Relaxed surfaces of Ta4B4SiAl (P2/c)

Miller indices refer to the conventional cell with roughly a = 4.5 Å, b = 11.3 Å, c = 4.5 Å, beta = 92.4°. A slab's termination, or an adsorbate's site, needn't be the most stable one. Unless it was free, the lattice is the bulk crystal's, which may come from another functional.

A (010) slab (4 Al, 16 B, 4 Si and 16 Ta atoms), relaxed in RPBE with the first 21 atoms held:
40
Lattice="6.3221 0 0 0.0127 6.6575 0 0 0 26.3131" pbc="T T F"
Al 3.959 4.161 5.859
Al 2.44 2.539 7.276
Al 5.479 5.783 7.276
Si 5.428 2.601 7.547
Si 2.49 5.721 7.547
Ta 0.792 0.832 8.999
Ta 3.953 0.832 9.07
Ta 0.798 4.161 9.075
Ta 3.959 4.161 9.153
B 2.376 2.497 9.873
B 5.537 2.497 9.907
B 2.382 5.825 9.907
B 5.543 5.825 9.873
B 0.797 2.5 10.855
B 3.954 2.493 10.855
B 0.799 5.822 10.855
B 3.965 5.829 10.855
Ta 2.373 0.834 11.623
Ta 5.533 0.83 11.623
Ta 2.378 4.159 11.623
Ta 5.54 4.163 11.623
Ta 0.794 2.494 13.462
Ta 3.957 2.493 13.461
Ta 0.802 5.828 13.462
Ta 3.962 5.829 13.461
B 2.366 0.833 14.217
B 5.54 0.832 14.217
B 2.379 4.161 14.203
B 5.539 4.161 14.203
B 0.792 0.832 15.219
B 3.953 0.832 15.2
B 0.798 4.161 15.183
B 3.959 4.161 15.233
Ta 2.387 2.512 16.013
Ta 5.526 2.512 16.019
Ta 2.393 5.809 16.019
Ta 5.531 5.81 16.013
Si 3.953 0.832 17.392
Si 0.798 4.161 17.365
Al 0.792 0.832 17.579

A (010) slab (4 Al, 16 B, 4 Si and 16 Ta atoms), relaxed in RPBE with the first 19 atoms held:
40
Lattice="6.3221 0 0 0.0127 6.6575 0 0 0 26.3131" pbc="T T F"
Al 0.792 0.832 6.228
Si 3.953 0.832 6.416
Si 0.798 4.161 6.44
Ta 2.387 2.512 7.794
Ta 5.526 2.512 7.787
Ta 2.393 5.81 7.787
Ta 5.531 5.81 7.794
B 0.792 0.832 8.587
B 3.953 0.832 8.608
B 0.798 4.161 8.622
B 3.959 4.161 8.572
B 2.366 0.833 9.591
B 5.54 0.832 9.591
B 2.379 4.161 9.602
B 5.54 4.161 9.602
Ta 0.795 2.495 10.344
Ta 3.957 2.499 10.344
Ta 0.802 5.827 10.344
Ta 3.962 5.823 10.344
Ta 2.365 0.832 12.182
Ta 5.541 0.832 12.182
Ta 2.368 4.163 12.174
Ta 5.55 4.159 12.174
B 3.955 2.485 12.925
B 3.964 5.837 12.925
B 0.795 2.487 12.967
B 0.801 5.834 12.967
B 5.544 2.487 13.933
B 2.374 5.835 13.933
B 2.37 2.493 13.952
B 5.548 5.829 13.952
Ta 3.959 4.161 14.64
Ta 3.953 0.832 14.729
Ta 0.798 4.161 14.742
Ta 0.792 0.832 14.824
Si 5.418 2.599 16.258
Si 2.5 5.722 16.258
Al 2.452 2.535 16.524
Al 5.466 5.787 16.524
Al 3.959 4.161 17.947

A (010) slab with CO added as an adsorbate (4 Al, 16 B, 1 C, 1 O, 4 Si and 16 Ta atoms), relaxed in RPBE with the first 19 atoms held:
42
Lattice="6.3221 0 0 0.0127 6.6575 0 0 0 26.3131" pbc="T T F"
Al 0.792 0.832 6.228
Si 3.953 0.832 6.416
Si 0.798 4.161 6.44
Ta 2.387 2.512 7.794
Ta 5.526 2.512 7.787
Ta 2.393 5.81 7.787
Ta 5.531 5.81 7.794
B 0.792 0.832 8.587
B 3.953 0.832 8.608
B 0.798 4.161 8.622
B 3.959 4.161 8.572
B 2.366 0.833 9.591
B 5.54 0.832 9.591
B 2.379 4.161 9.602
B 5.54 4.161 9.602
Ta 0.795 2.495 10.344
Ta 3.957 2.499 10.344
Ta 0.802 5.827 10.344
Ta 3.962 5.823 10.344
Ta 2.377 0.832 12.18
Ta 5.53 0.829 12.184
Ta 2.38 4.16 12.179
Ta 5.54 4.16 12.182
B 0.794 2.494 12.933
B 0.804 5.825 12.943
B 3.96 5.831 12.939
B 3.96 2.492 12.955
B 2.387 2.498 13.931
B 5.531 2.487 13.942
B 2.369 5.824 13.932
B 5.549 5.825 13.947
Ta 0.807 0.852 14.717
Ta 0.797 4.132 14.716
Ta 3.961 4.188 14.73
Ta 3.951 0.807 14.77
Si 5.43 2.548 16.256
Si 2.365 5.765 16.257
Al 2.43 2.518 16.36
Al 5.817 5.979 16.553
Al 4.153 4.517 17.717
C 2.922 2.875 18.383
O 2.62 2.419 19.434

A (010) slab with CO added as an adsorbate (4 Al, 16 B, 1 C, 1 O, 4 Si and 16 Ta atoms), relaxed in RPBE with the first 19 atoms held:
42
Lattice="6.3221 0 0 0.0127 6.6575 0 0 0 26.3131" pbc="T T F"
Al 0.792 0.832 6.228
Si 3.953 0.832 6.416
Si 0.798 4.161 6.44
Ta 2.387 2.512 7.794
Ta 5.526 2.512 7.787
Ta 2.393 5.81 7.787
Ta 5.531 5.81 7.794
B 0.792 0.832 8.587
B 3.953 0.832 8.608
B 0.798 4.161 8.622
B 3.959 4.161 8.572
B 2.366 0.833 9.591
B 5.54 0.832 9.591
B 2.379 4.161 9.602
B 5.54 4.161 9.602
Ta 0.795 2.495 10.344
Ta 3.957 2.499 10.344
Ta 0.802 5.827 10.344
Ta 3.962 5.823 10.344
Ta 2.367 0.837 12.179
Ta 5.534 0.825 12.189
Ta 2.372 4.163 12.179
Ta 5.542 4.168 12.194
B 3.955 2.487 12.935
B 3.955 5.835 12.937
B 0.795 2.502 12.954
B 0.802 5.836 12.969
B 2.383 2.51 13.912
B 5.545 2.475 13.925
B 2.375 5.823 13.922
B 5.552 5.844 13.967
Ta 3.979 4.154 14.68
Ta 3.938 0.817 14.763
Ta 0.836 0.868 14.811
Ta 0.786 4.153 14.773
Si 5.459 2.506 16.286
Si 2.509 5.421 16.446
Al 2.413 2.791 16.516
Al 5.72 5.909 16.489
C 2.136 0.628 16.61
O 2.328 1.44 17.708
Al 4.546 4.188 17.935

A (010) slab with CO added as an adsorbate (4 Al, 16 B, 1 C, 1 O, 4 Si and 16 Ta atoms), relaxed in RPBE with the first 19 atoms held:
42
Lattice="6.3221 0 0 0.0127 6.6575 0 0 0 26.3131" pbc="T T F"
Al 0.792 0.832 6.228
Si 3.953 0.832 6.416
Si 0.798 4.161 6.44
Ta 2.387 2.512 7.794
Ta 5.526 2.512 7.787
Ta 2.393 5.81 7.787
Ta 5.531 5.81 7.794
B 0.792 0.832 8.587
B 3.953 0.832 8.608
B 0.798 4.161 8.622
B 3.959 4.161 8.572
B 2.366 0.833 9.591
B 5.54 0.832 9.591
B 2.379 4.161 9.602
B 5.54 4.161 9.602
Ta 0.795 2.495 10.344
Ta 3.957 2.499 10.344
Ta 0.802 5.827 10.344
Ta 3.962 5.823 10.344
Ta 2.376 0.833 12.187
Ta 5.534 0.832 12.181
Ta 2.378 4.16 12.187
Ta 5.541 4.165 12.177
B 0.805 2.49 12.94
B 3.952 2.49 12.931
B 3.968 5.834 12.949
B 0.799 5.833 12.954
B 5.539 2.509 13.871
B 2.379 5.837 13.929
B 2.378 2.483 13.957
B 5.544 5.816 13.95
Ta 3.947 4.144 14.704
Ta 0.814 4.153 14.736
Ta 0.767 0.839 14.794
Ta 3.977 0.838 14.81
Si 5.51 2.77 16.216
Si 2.345 5.788 16.253
C 5.503 0.841 16.509
Al 2.329 2.524 16.549
Al 5.508 5.543 16.647
O 5.564 1.83 17.626
Al 3.464 4.356 17.97

A (010) slab with CO added as an adsorbate (4 Al, 16 B, 1 C, 1 O, 4 Si and 16 Ta atoms), relaxed in RPBE with the first 19 atoms held:
42
Lattice="6.3221 0 0 0.0127 6.6575 0 0 0 26.3131" pbc="T T F"
Al 0.792 0.832 6.228
Si 3.953 0.832 6.416
Si 0.798 4.161 6.44
Ta 2.387 2.512 7.794
Ta 5.526 2.512 7.787
Ta 2.393 5.81 7.787
Ta 5.531 5.81 7.794
B 0.792 0.832 8.587
B 3.953 0.832 8.608
B 0.798 4.161 8.622
B 3.959 4.161 8.572
B 2.366 0.833 9.591
B 5.54 0.832 9.591
B 2.379 4.161 9.602
B 5.54 4.161 9.602
Ta 0.795 2.495 10.344
Ta 3.957 2.499 10.344
Ta 0.802 5.827 10.344
Ta 3.962 5.823 10.344
Ta 2.352 0.835 12.203
Ta 5.553 0.829 12.203
Ta 2.353 4.161 12.167
Ta 5.566 4.16 12.166
B 3.954 2.489 12.898
B 3.964 5.833 12.898
B 0.799 2.482 12.999
B 0.798 5.84 12.999
B 5.557 2.484 13.937
B 2.363 5.835 13.936
B 2.363 2.497 13.954
B 5.556 5.827 13.954
Ta 3.963 4.16 14.575
Ta 3.95 0.832 14.691
Ta 0.796 4.161 14.771
Ta 0.793 0.833 15.076
Si 5.316 2.642 16.24
Si 2.604 5.655 16.241
Al 2.56 2.606 16.451
Al 5.349 5.742 16.454
C 0.804 0.829 17.211
Al 3.996 4.141 18.001
O 0.807 0.828 18.393

A (010) slab (4 Al, 16 B, 4 Si and 16 Ta atoms), relaxed in RPBE with the first 19 atoms held:
40
Lattice="6.3221 0 0 0.0127 6.6575 0 0 0 26.3131" pbc="T T F"
Al 0.792 0.832 6.228
Si 3.953 0.832 6.416
Si 0.798 4.161 6.44
Ta 2.387 2.512 7.794
Ta 5.526 2.512 7.787
Ta 2.393 5.81 7.787
Ta 5.531 5.81 7.794
B 0.792 0.832 8.587
B 3.953 0.832 8.608
B 0.798 4.161 8.622
B 3.959 4.161 8.572
B 2.366 0.833 9.591
B 5.54 0.832 9.591
B 2.379 4.161 9.602
B 5.54 4.161 9.602
Ta 0.795 2.495 10.344
Ta 3.957 2.499 10.344
Ta 0.802 5.827 10.344
Ta 3.962 5.823 10.344
Ta 2.367 0.832 12.187
Ta 5.537 0.832 12.183
Ta 2.371 4.159 12.178
Ta 5.547 4.158 12.174
B 3.955 2.488 12.926
B 3.968 5.83 12.932
B 0.795 2.491 12.964
B 0.798 5.832 12.951
B 5.547 2.49 13.926
B 2.382 5.825 13.921
B 5.543 5.829 13.946
B 2.365 2.493 13.956
Ta 3.948 0.843 14.736
Ta 3.968 4.141 14.665
Ta 0.788 4.173 14.738
Ta 0.796 0.821 14.797
Si 2.473 5.751 16.132
Si 5.546 2.489 16.254
Al 2.394 2.592 16.55
Al 5.386 5.805 16.588
Al 4.281 3.813 17.964
